Relaxed surfaces of Nb8O7Bi2 (I4/mmm)

Miller indices refer to the conventional cell with roughly a = 4.2 Å, c = 29.0 Å. A slab's termination, or an adsorbate's site, needn't be the most stable one. Unless it was free, the lattice is the bulk crystal's, which may come from another functional.

A (001) slab (2 Bi, 8 Nb and 7 O atoms), relaxed in r2SCAN:
17
Lattice="4.1959 0 0 0 4.1959 0 0 0 27.6055" pbc="T T F"
Bi 0 0 7.386
Nb 2.098 0 9.579
Nb 0 2.098 9.579
O 2.098 2.098 9.73
Nb 0 0 11.731
O 2.098 0 11.686
O 0 2.098 11.686
Nb 2.098 0 13.803
Nb 0 2.098 13.803
O 2.098 2.098 13.803
Nb 0 0 15.874
O 2.098 0 15.919
O 0 2.098 15.919
O 2.098 2.098 17.875
Nb 2.098 0 18.026
Nb 0 2.098 18.026
Bi 0 0 20.22
